Relaxed point defects in Bi2S3 (Pnma)

Each is one defect in a periodic cell, named by the atoms that it adds and removes. Nearby atoms may have rearranged, and its site needn't be the most stable one. Unless it was free, the lattice is the bulk crystal's, which may come from another functional.

One interstitial Ni atom (Bi24NiS36, charge +1, atomic moments summing to 0.9 μB), loosely relaxed in r2SCAN+rVV10:
61
Lattice="0 0 11.0762 11.3613 0 0 0 11.9616 0" pbc="T T T"
Bi 7.543 7.034 0.28
Bi 7.532 10.9 0.285
Bi 7.505 2.979 0.391
S 1.406 2.97 0.579
S 1.415 6.977 0.593
S 1.418 10.925 0.59
S 5.113 2.995 1.441
S 5.164 6.967 1.393
S 5.163 10.992 1.412
Bi 0.168 0.965 1.853
Bi 0.167 4.992 1.86
Bi 0.147 8.96 1.91
S 8.13 8.967 2.106
S 8.168 0.961 2.241
S 8.171 5.028 2.21
Ni 8.638 3 3.015
S 2.449 0.996 3.37
S 2.446 4.979 3.367
S 2.435 8.966 3.371
Bi 5.742 0.959 3.596
Bi 5.756 5.06 3.586
Bi 5.826 8.988 3.602
S 10.749 2.983 4.037
S 10.818 6.972 4.085
S 10.819 10.965 4.086
S 7.148 3.022 4.668
S 7.062 7.017 4.891
S 7.059 10.967 4.89
Bi 1.863 2.984 5.125
Bi 1.841 6.976 5.151
Bi 1.841 10.95 5.152
Bi 9.558 0.977 5.885
Bi 9.555 5.022 5.899
Bi 9.564 8.979 5.865
S 4.352 1.002 6.149
S 4.367 4.936 6.141
S 4.302 8.947 6.144
S 0.586 1.007 6.937
S 0.587 4.979 6.943
S 0.587 8.974 6.938
Bi 5.56 6.953 7.41
Bi 5.558 10.95 7.414
Bi 5.542 2.97 7.607
S 8.92 2.994 7.638
S 8.951 6.993 7.658
S 8.951 10.962 7.652
S 3.278 2.991 8.933
S 3.279 6.993 8.921
S 3.274 10.955 8.919
Bi 11.188 3.002 9.106
Bi 11.247 6.986 9.11
Bi 11.243 10.981 9.102
S 6.257 0.992 9.626
S 6.26 4.972 9.625
S 6.308 8.984 9.675
S 9.976 1.006 10.424
S 9.978 5.015 10.419
S 9.986 8.993 10.418
Bi 3.873 0.976 10.729
Bi 3.882 5.004 10.732
Bi 3.852 8.97 10.696

One interstitial Ni atom (Bi24NiS36, charge +3, atomic moments summing to 2.4 μB), loosely relaxed in r2SCAN+rVV10:
61
Lattice="0 0 11.0762 11.3613 0 0 0 11.9616 0" pbc="T T T"
Bi 7.45 2.985 0.105
Bi 7.523 7.08 0.23
Bi 7.532 10.855 0.254
S 1.448 2.984 0.55
S 1.449 7 0.577
S 1.457 10.924 0.573
S 5.131 2.997 1.334
S 5.175 6.943 1.393
S 5.176 11.009 1.41
Bi 0.243 0.978 1.845
Bi 0.227 5.002 1.842
Bi 0.165 8.972 1.927
S 8.137 8.961 2.088
S 8.134 1.167 2.154
S 8.147 4.815 2.16
Ni 8.711 2.985 3.267
S 2.473 1.037 3.398
S 2.461 4.951 3.39
S 2.448 8.973 3.367
Bi 5.72 0.968 3.528
Bi 5.734 5.041 3.525
Bi 5.822 8.986 3.564
S 10.786 2.999 4.008
S 10.813 6.966 4.069
S 10.82 10.991 4.067
S 7.109 3.016 4.78
S 7.055 6.97 4.83
S 7.056 11.007 4.821
Bi 1.835 6.991 5.144
Bi 1.84 10.949 5.149
Bi 1.983 2.997 5.239
Bi 9.58 8.989 5.835
Bi 9.568 0.939 5.969
Bi 9.56 5.075 5.97
S 4.343 1.017 6.113
S 4.352 4.912 6.106
S 4.329 8.955 6.107
S 0.612 1.025 6.947
S 0.608 4.976 6.948
S 0.591 8.982 6.913
Bi 5.561 6.945 7.341
Bi 5.571 10.959 7.341
Bi 5.546 2.968 7.587
S 8.913 2.999 7.665
S 8.953 7.029 7.667
S 8.951 10.943 7.664
S 3.278 2.988 8.896
S 3.299 7.016 8.891
S 3.309 10.936 8.891
Bi 11.208 3.004 9.126
Bi 11.273 6.998 9.13
Bi 11.269 10.977 9.127
S 6.262 0.967 9.598
S 6.256 5.005 9.58
S 6.344 8.978 9.7
S 9.998 0.999 10.432
S 9.993 5.035 10.42
S 9.997 9 10.421
Bi 3.858 0.972 10.701
Bi 3.86 5 10.699
Bi 3.822 8.969 10.679

One interstitial Fe atom (Bi24FeS36, charge +2, atomic moments summing to 3.6 μB), loosely relaxed in r2SCAN+rVV10:
61
Lattice="0 0 11.0762 11.3613 0 0 0 11.9616 0" pbc="T T T"
Bi 7.502 2.984 0.326
Bi 7.493 6.949 0.325
Bi 7.6 10.928 0.262
S 1.353 7.017 0.644
S 1.364 2.984 0.654
S 1.31 10.959 0.653
S 5.124 2.98 1.427
S 5.118 6.99 1.428
S 5.166 10.992 1.551
Bi 11.352 1.055 1.921
Bi 0.116 5.005 1.918
Bi 11.337 8.944 1.923
S 8.169 0.969 2.092
S 8.139 4.978 2.115
S 8.144 8.979 2.101
Fe 2.994 11 2.204
S 2.417 0.936 3.327
S 2.393 9.078 3.325
S 2.421 5.021 3.388
Bi 5.917 1.026 3.626
Bi 5.86 4.997 3.569
Bi 5.895 8.976 3.643
S 10.83 2.99 4.09
S 10.816 7.03 4.109
S 10.774 10.998 4.134
S 7.12 3.052 4.926
S 7.108 6.964 4.923
S 7.103 10.979 4.941
Bi 1.823 3.129 5.227
Bi 1.824 6.934 5.211
Bi 1.757 10.995 5.295
Bi 9.527 1.067 5.877
Bi 9.499 5.028 5.887
Bi 9.52 9.006 5.876
S 4.308 0.993 6.131
S 4.301 4.962 6.147
S 4.298 8.936 6.139
S 0.574 1.041 6.949
S 0.639 5.02 6.874
S 0.564 9.001 6.956
Bi 5.557 2.973 7.429
Bi 5.547 6.959 7.43
Bi 5.497 10.954 7.444
S 8.99 3.054 7.677
S 8.98 6.984 7.668
S 8.946 11.011 7.666
S 3.237 3.023 8.902
S 3.23 6.96 8.91
S 3.201 10.964 8.908
Bi 11.219 11.014 9.003
Bi 11.257 3.029 9.198
Bi 11.239 7.026 9.202
S 6.253 0.975 9.624
S 6.248 4.979 9.634
S 6.25 8.983 9.63
S 9.986 1.043 10.423
S 9.986 5.034 10.44
S 9.972 9.051 10.422
Bi 3.846 1.061 10.611
Bi 3.842 8.899 10.624
Bi 3.887 4.979 10.741

One interstitial Fe atom (Bi24FeS36, charge +4, atomic moments summing to 3.7 μB), relaxed in r2SCAN+rVV10:
61
Lattice="0 0 11.0762 11.3613 0 0 0 11.9616 0" pbc="T T T"
Bi 7.632 2.96 0.232
Bi 7.497 6.978 0.329
Bi 7.492 10.926 0.323
S 1.358 2.985 0.701
S 1.349 6.929 0.712
S 1.342 11.012 0.709
S 5.127 6.954 1.434
S 5.129 10.977 1.439
S 5.101 2.99 1.511
Bi 0.097 8.972 1.944
Bi 11.25 0.943 1.969
Bi 11.259 5.044 1.964
S 8.184 1.007 2.099
S 8.181 4.942 2.094
S 8.151 8.955 2.115
Fe 2.951 2.98 2.226
S 2.514 4.838 3.337
S 2.525 1.128 3.352
S 2.422 8.979 3.409
Bi 5.868 8.974 3.546
Bi 5.928 0.984 3.661
Bi 5.929 5.008 3.653
S 10.821 6.927 4.099
S 10.816 11.025 4.106
S 10.777 2.991 4.166
S 7.119 7.012 4.936
S 7.116 10.938 4.93
S 7.114 3.001 4.966
Bi 1.817 7.118 5.246
Bi 1.815 10.851 5.241
Bi 1.709 3.003 5.405
Bi 9.488 0.994 5.89
Bi 9.488 5.028 5.887
Bi 9.451 8.984 5.917
S 4.299 0.945 6.111
S 4.303 4.973 6.117
S 4.295 8.941 6.13
S 0.635 8.982 6.862
S 0.541 1.012 6.995
S 0.548 4.985 6.984
Bi 5.477 2.964 7.44
Bi 5.546 6.956 7.425
Bi 5.539 10.929 7.421
S 8.943 3.004 7.7
S 9.014 7.019 7.697
S 8.999 10.938 7.696
S 3.182 2.983 8.9
S 3.221 7.008 8.906
S 3.226 10.924 8.909
Bi 11.214 3.002 8.988
Bi 11.275 6.973 9.272
Bi 11.252 10.988 9.264
S 6.261 1.003 9.625
S 6.263 4.939 9.61
S 6.246 8.964 9.639
S 9.982 1.051 10.474
S 9.983 4.986 10.472
S 10.002 8.987 10.469
Bi 3.849 0.905 10.6
Bi 3.857 5.055 10.595
Bi 3.885 8.954 10.754

One interstitial Fe atom (Bi24FeS36, atomic moments summing to 2.1 μB), loosely relaxed in r2SCAN+rVV10:
61
Lattice="0 0 11.0762 11.3613 0 0 0 11.9616 0" pbc="T T T"
S 1.54 2.949 0.317
Bi 7.459 2.997 0.339
Bi 7.468 6.997 0.369
Bi 7.481 10.956 0.376
S 1.392 6.928 0.634
S 1.4 10.939 0.612
S 5.083 2.988 1.423
S 5.091 6.971 1.453
S 5.101 10.986 1.457
Bi 10.962 0.72 1.732
Bi 10.986 5.198 1.757
Bi 0.153 8.951 1.839
S 8.053 4.971 2.146
S 8.064 1.018 2.153
S 8.136 8.97 2.159
Fe 0.976 2.952 2.408
S 2.457 1.197 3.438
S 2.417 4.791 3.428
S 2.436 8.97 3.368
Bi 5.848 8.995 3.626
Bi 5.718 1.036 3.697
Bi 5.719 5.002 3.684
S 10.806 10.943 4.141
S 10.886 2.987 4.25
S 10.791 7.009 4.158
S 7.043 3.025 4.9
S 7.058 6.981 4.927
S 7.056 11.009 4.925
Bi 1.844 6.944 5.106
Bi 1.86 11.019 5.089
Bi 1.968 3.003 5.408
Bi 9.543 0.951 5.885
Bi 9.532 5.033 5.892
Bi 9.56 8.97 5.908
S 4.338 0.981 6.218
S 4.324 4.965 6.219
S 4.293 8.957 6.171
S 0.57 0.94 6.992
S 0.564 5.05 6.995
S 0.61 8.962 6.958
Bi 5.641 2.977 7.523
Bi 5.516 6.982 7.501
Bi 5.538 10.931 7.505
S 8.956 2.991 7.64
S 8.961 6.987 7.69
S 8.96 10.958 7.69
S 3.318 2.99 8.883
S 3.235 10.953 8.944
Bi 11.267 3.007 9.047
S 3.229 6.996 8.955
Bi 11.285 7.022 9.114
Bi 11.283 10.927 9.099
S 6.246 0.983 9.655
S 6.238 4.996 9.655
S 6.223 8.972 9.676
S 9.948 1.023 10.339
S 9.936 4.981 10.347
S 9.983 8.984 10.438
Bi 3.799 1.017 10.733
Bi 3.796 4.957 10.732
Bi 3.815 8.982 10.764

One interstitial Fe atom (Bi24FeS36, charge -2, atomic moments summing to 2 μB), loosely relaxed in r2SCAN+rVV10:
61
Lattice="0 0 11.0762 11.3613 0 0 0 11.9616 0" pbc="T T T"
Bi 7.681 2.96 0.269
Bi 7.506 7.041 0.282
Bi 7.514 10.851 0.267
S 1.495 2.972 0.439
S 1.504 7.126 0.518
S 1.503 10.795 0.481
S 5.201 2.999 1.401
S 5.148 6.934 1.433
S 5.161 11.01 1.459
Bi 11.235 1.253 1.706
Bi 11.252 4.719 1.708
Bi 0.151 8.976 1.791
S 8.104 8.953 2.136
S 8.136 1.101 2.197
S 8.13 4.886 2.224
Fe 9.392 3.015 2.657
S 2.352 1.1 3.367
S 2.353 4.881 3.371
S 2.418 8.986 3.374
Bi 5.754 1.034 3.593
Bi 5.742 4.977 3.599
Bi 5.805 8.995 3.611
S 10.743 6.937 4.097
S 10.726 11.033 4.115
S 10.687 2.972 4.486
S 7.068 3.018 4.891
S 7.044 6.994 4.89
S 7.059 10.994 4.873
Bi 1.777 6.931 5.078
Bi 1.768 11.016 5.078
Bi 1.929 2.987 5.17
Bi 9.537 8.978 5.859
Bi 9.495 0.968 5.969
Bi 9.505 5.045 5.963
S 4.35 0.968 6.184
S 4.342 4.962 6.201
S 4.3 8.948 6.157
S 0.583 8.981 6.893
S 0.569 5.061 7.036
S 0.562 0.947 7.059
Bi 5.607 2.966 7.476
Bi 5.587 6.988 7.453
Bi 5.584 10.915 7.466
S 8.906 3.014 7.74
S 8.95 7.066 7.725
S 8.95 10.883 7.733
S 3.311 2.977 8.91
S 3.3 6.994 8.927
S 3.308 10.947 8.925
Bi 11.287 3.004 9.033
Bi 11.32 7.054 9.132
Bi 11.315 10.914 9.109
S 6.298 0.949 9.599
S 6.285 5.006 9.604
S 6.293 8.975 9.724
S 9.994 0.99 10.337
S 10 5.049 10.347
S 9.937 8.985 10.495
Bi 3.908 0.98 10.707
Bi 3.904 4.957 10.718
Bi 3.625 8.942 10.812

One interstitial Fe atom (Bi24FeS36, charge -1, atomic moments summing to 2.9 μB), loosely relaxed in r2SCAN+rVV10:
61
Lattice="0 0 11.0762 11.3613 0 0 0 11.9616 0" pbc="T T T"
S 1.559 3.007 0.295
Bi 7.426 3.023 0.326
Bi 7.456 7.004 0.377
Bi 7.582 11.014 0.426
S 1.384 6.925 0.62
S 1.466 10.939 0.563
S 5.062 3.013 1.425
S 5.083 6.984 1.468
S 5.128 10.974 1.465
Bi 10.779 0.46 1.655
Bi 10.941 5.216 1.715
Bi 0.128 9.038 1.796
S 8.005 1.078 2.171
S 8.048 4.971 2.151
S 8.117 8.963 2.175
Fe 0.843 2.858 2.395
S 2.459 1.149 3.443
S 2.425 4.796 3.422
S 2.451 8.986 3.36
Bi 5.826 9.006 3.631
Bi 5.651 1.029 3.699
Bi 5.696 5.013 3.713
S 10.801 6.999 4.136
S 10.845 10.943 4.216
S 10.868 2.978 4.282
S 7.029 3.024 4.894
S 7.05 6.979 4.927
S 7.049 11.032 4.912
Bi 1.858 6.924 5.071
Bi 1.916 11.006 5.108
Bi 1.968 2.997 5.384
Bi 9.557 0.965 5.915
Bi 9.526 5.016 5.882
Bi 9.57 8.958 5.889
S 4.351 0.982 6.248
S 4.337 4.971 6.236
S 4.315 8.957 6.192
S 0.591 0.953 7.009
S 0.573 5.058 6.962
S 0.598 8.952 6.979
Bi 5.684 2.988 7.536
Bi 5.544 6.994 7.537
Bi 5.566 10.926 7.515
S 8.941 3.011 7.65
S 8.976 6.988 7.687
S 8.966 10.935 7.684
S 3.348 2.987 8.879
S 3.258 10.966 8.947
S 3.243 7.006 8.954
Bi 11.316 3.029 9.077
Bi 11.305 7.008 9.11
Bi 11.295 10.931 9.087
S 6.265 0.977 9.654
S 6.233 5.004 9.654
S 6.259 8.99 9.693
S 9.942 1.035 10.273
S 9.909 4.979 10.328
S 9.992 8.978 10.427
Bi 3.812 1.022 10.75
Bi 3.75 4.946 10.741
Bi 3.84 8.99 10.768

One interstitial Fe atom (Bi24FeS36, charge +1, atomic moments summing to 2.9 μB), loosely relaxed in r2SCAN+rVV10:
61
Lattice="0 0 11.0762 11.3613 0 0 0 11.9616 0" pbc="T T T"
Bi 7.52 3.01 0.329
Bi 7.488 6.992 0.321
Bi 7.659 10.948 0.27
S 1.346 6.985 0.634
S 1.383 2.971 0.651
S 1.328 10.882 0.664
S 5.134 3.01 1.422
S 5.112 7.012 1.426
S 5.187 11.123 1.485
Bi 0.031 1.004 1.889
Bi 0.11 4.977 1.913
Bi 11.307 8.886 1.921
S 8.181 1.003 2.102
S 8.134 5.007 2.114
S 8.112 9 2.114
Fe 3.066 10.931 2.215
S 2.323 9.033 3.339
S 2.448 0.922 3.367
S 2.424 5.006 3.383
Bi 5.912 1.053 3.618
Bi 5.862 5.023 3.589
Bi 5.843 9.011 3.637
S 10.83 2.968 4.084
S 10.81 6.994 4.128
S 10.765 10.975 4.139
S 7.115 3.08 4.925
S 7.081 7.024 4.91
S 7.085 10.997 4.924
Bi 1.829 3.063 5.184
Bi 1.837 6.924 5.197
Bi 1.763 10.969 5.274
Bi 9.528 1.033 5.866
Bi 9.512 4.993 5.904
Bi 9.515 8.975 5.873
S 4.307 5 6.139
S 4.279 8.969 6.136
S 4.308 1.017 6.153
S 0.567 1.019 6.943
S 0.619 5.005 6.905
S 0.543 8.98 6.97
Bi 5.545 2.998 7.448
Bi 5.532 6.988 7.436
Bi 5.493 10.975 7.458
S 8.988 3.025 7.681
S 8.955 6.96 7.668
S 8.95 11 7.658
S 3.24 3.048 8.905
S 3.218 6.986 8.917
S 3.208 10.984 8.924
Bi 11.223 10.982 9.019
Bi 11.269 3.023 9.171
Bi 11.238 6.996 9.166
S 6.264 1.011 9.608
S 6.239 5.01 9.636
S 6.267 9.005 9.634
S 10.013 1.028 10.425
S 9.987 5.002 10.442
S 9.964 9.027 10.404
Bi 3.869 1.066 10.65
Bi 3.864 5.002 10.73
Bi 3.849 8.941 10.664

One interstitial Fe atom (Bi24FeS36, charge +3, atomic moments summing to 4.4 μB), relaxed in r2SCAN+rVV10:
61
Lattice="0 0 11.0762 11.3613 0 0 0 11.9616 0" pbc="T T T"
Bi 7.64 10.947 0.237
Bi 7.498 2.994 0.323
Bi 7.492 6.952 0.32
S 1.357 10.971 0.641
S 1.359 2.98 0.673
S 1.348 7.028 0.67
S 5.121 2.973 1.421
S 5.119 6.994 1.424
S 5.083 10.965 1.475
Bi 11.341 1.076 1.949
Bi 0.1 5.005 1.924
Bi 11.33 8.943 1.947
S 8.158 0.953 2.083
S 8.144 4.976 2.111
S 8.154 8.998 2.089
Fe 2.955 10.982 2.22
S 2.443 0.886 3.353
S 2.412 5.025 3.396
S 2.434 9.129 3.36
Bi 5.857 4.997 3.539
Bi 5.915 1.036 3.645
Bi 5.912 8.959 3.65
S 10.838 2.974 4.088
S 10.827 7.055 4.092
S 10.791 11.001 4.159
S 7.116 3.034 4.915
S 7.111 6.961 4.913
S 7.108 10.98 4.938
Bi 1.836 3.156 5.241
Bi 1.821 6.916 5.239
Bi 1.737 11.013 5.403
Bi 9.509 1.072 5.867
Bi 9.487 5.032 5.9
Bi 9.509 9.004 5.871
S 4.311 0.995 6.121
S 4.304 4.955 6.122
S 4.305 8.923 6.124
S 0.636 5.023 6.862
S 0.558 1.051 6.966
S 0.55 8.996 6.977
Bi 5.556 2.978 7.422
Bi 5.548 6.951 7.423
Bi 5.504 10.948 7.437
S 8.996 3.064 7.675
S 8.986 6.981 7.673
S 8.939 11.01 7.669
S 3.227 3.034 8.882
S 3.223 6.936 8.884
S 3.195 10.964 8.879
Bi 11.204 11.015 8.981
Bi 11.256 3.027 9.226
Bi 11.244 7.031 9.222
S 6.265 0.971 9.608
S 6.251 4.977 9.635
S 6.266 8.974 9.61
S 9.985 1.03 10.448
S 9.99 5.036 10.447
S 9.981 9.061 10.449
Bi 3.856 1.072 10.571
Bi 3.852 8.885 10.577
Bi 3.888 4.975 10.733
